Relaxed structures from a DFT study of interstitial H in amorphous Ga-Zn oxide (Ga:Zn = 1:1)

They can include metastable forms and reference structures, such as a clean host or a free molecule. Learned potentials proposed many of the starting structures, and made any amorphous part.

A periodic cell (Ga36O90Zn36), relaxed in r2SCAN:
162
Lattice="12.6973 0 0 0 12.6973 0 0 0 12.6973" pbc="T T T"
O 7.978 0.99 0.046
Zn 7.034 7.385 0.088
O 0.416 7.223 0.229
O 5.365 0.891 0.386
Zn 6.573 2.44 0.495
Ga 0.546 5.49 0.963
O 7.261 11.301 0.986
O 3.034 11.534 1.075
Zn 11.939 8.687 1.187
O 10.34 12.436 1.366
O 5.805 6.281 1.533
O 7.801 8.48 1.504
Ga 8.481 12.658 1.506
Ga 11.366 1.478 1.627
Zn 10.011 4.62 1.578
Zn 4.097 0.281 1.675
Zn 2.202 2.829 1.745
Zn 1.213 11.563 1.688
O 0.503 1.772 1.841
O 3.032 8.082 1.807
O 1.895 4.759 2.036
O 7.106 3.424 2.075
O 11.784 5.369 2.101
O 0.485 9.809 2.113
Ga 6.872 9.888 2.173
O 10.268 2.834 2.36
O 8.666 5.8 2.386
Ga 6.903 5.194 2.542
Ga 8.937 7.612 2.641
O 10.722 7.989 2.564
O 3.493 1.816 2.74
Zn 4.651 7.459 2.662
Ga 1.773 8.792 2.893
O 7.924 0.734 3.059
O 5.411 9.24 3.068
Ga 11.747 6.684 3.368
O 0.852 7.231 3.431
O 7.897 10.623 3.514
O 1.531 12.218 3.53
O 4.931 12.226 3.545
Ga 7.413 2.428 3.562
Ga 2.009 5.734 3.587
Zn 0.69 1.212 3.697
O 11.336 0.874 3.762
Zn 6.815 12.184 4.031
O 3.665 6.324 4.083
Ga 4.348 1.218 4.236
Ga 10.365 2.438 4.161
Zn 4.316 10.407 4.158
O 6.421 5.215 4.309
O 8.415 7.953 4.45
O 2.471 9.705 4.372
O 5.87 2.287 4.587
O 8.681 2.877 4.818
Zn 10.794 12.022 4.835
Ga 1.378 11.081 4.906
O 1.109 5.116 5.06
O 11.233 6.443 5.087
Ga 8.224 9.783 5.093
O 1.544 2.075 5.175
Zn 7.183 6.59 5.382
O 9.965 10.268 5.431
O 11.457 3.289 5.464
Zn 5.635 3.962 5.559
O 12.4 11.09 5.601
Ga 0.622 3.521 5.75
Ga 3.837 6.415 5.916
Zn 9.797 7.455 5.884
O 7.096 11.673 5.874
O 4.091 0.754 5.981
O 9.797 0.491 6.091
Zn 0.337 6.687 6.131
O 5.453 7.302 6.191
O 4.581 10.176 6.271
Zn 10.492 4.869 6.432
O 8.746 5.919 6.448
Zn 2.323 1.104 6.639
O 2.305 7.093 6.639
Ga 11.369 9.757 6.587
Zn 7.998 2.689 6.684
O 7.549 9.062 6.738
Zn 5.621 0.003 6.818
O 4.151 4.728 6.78
O 1.911 11.73 6.76
Zn 10.961 1.792 6.881
O 12.59 8.431 7.027
Ga 5.718 8.916 7.016
Ga 8.407 12.43 6.957
O 6.706 4.015 7.309
O 12.568 1.02 7.519
O 9.748 3.206 7.495
Ga 3.351 10.767 7.499
O 7.188 1.067 7.568
O 0.944 3.646 7.565
O 10.102 8.437 7.606
O 11.702 5.911 7.68
Ga 0.196 11.934 7.684
O 11.341 11.017 7.939
Zn 8.01 5.558 8.129
Ga 8.652 9.409 8.236
Zn 2.796 3.631 8.298
Ga 5.349 4.859 8.273
Ga 2.271 7.737 8.331
O 8.599 11.253 8.305
O 2.619 1.605 8.531
O 2.489 9.552 8.537
O 4.498 11.898 8.515
Ga 11.679 7.642 8.584
O 6.36 6.277 8.832
Zn 0.521 2.156 8.914
Zn 0.076 4.945 8.929
O 5.709 9.118 8.882
O 3.747 6.964 9.174
Ga 9.691 3.304 9.319
O 0.94 6.944 9.397
Zn 7.017 1.221 9.541
Ga 3.72 0.558 9.582
O 4.275 4.125 9.575
O 0.532 11.732 9.628
O 8.836 4.875 9.702
Ga 5.411 7.516 9.824
Zn 11.348 10.816 9.836
O 11.47 3.48 9.873
O 1.649 4.294 9.938
O 12.211 9.083 9.924
Zn 5.657 10.779 9.857
O 8.799 1.862 9.965
O 8.662 9.339 10.067
Zn 1.315 9.9 10.063
O 5.159 1.554 10.159
O 10.909 6.92 10.323
Zn 8.637 11.289 10.282
Zn 2.798 5.804 10.378
O 6.971 12.16 10.524
O 0.711 1.78 10.805
O 2.819 12.375 10.968
Ga 4.629 3.04 11.135
Ga 9.594 5.8 11.084
Zn 12.634 7.503 11.105
O 10.299 11.936 11.061
Ga 0.986 0.02 11.164
Ga 1.634 3.263 11.448
Zn 9.772 8.556 11.421
Zn 9.507 1.128 11.571
O 5.554 7.309 11.601
O 2.359 9.458 11.616
Ga 11.473 3.39 11.745
O 5.146 10.823 11.736
O 8.755 7.051 12.054
Ga 3.373 10.907 12.12
O 5.816 3.934 12.153
O 2.989 6.004 12.233
O 3.144 2.813 12.27
O 10.16 4.542 12.307
Ga 6.318 12.241 12.31
O 0.331 4.132 12.419
O 11.061 1.793 12.483
Zn 4.855 5.627 12.586
O 10.858 9.619 12.603
O 0.194 11.939 12.633
Zn 2.522 7.827 12.68
Ga 11.103 11.423 12.687
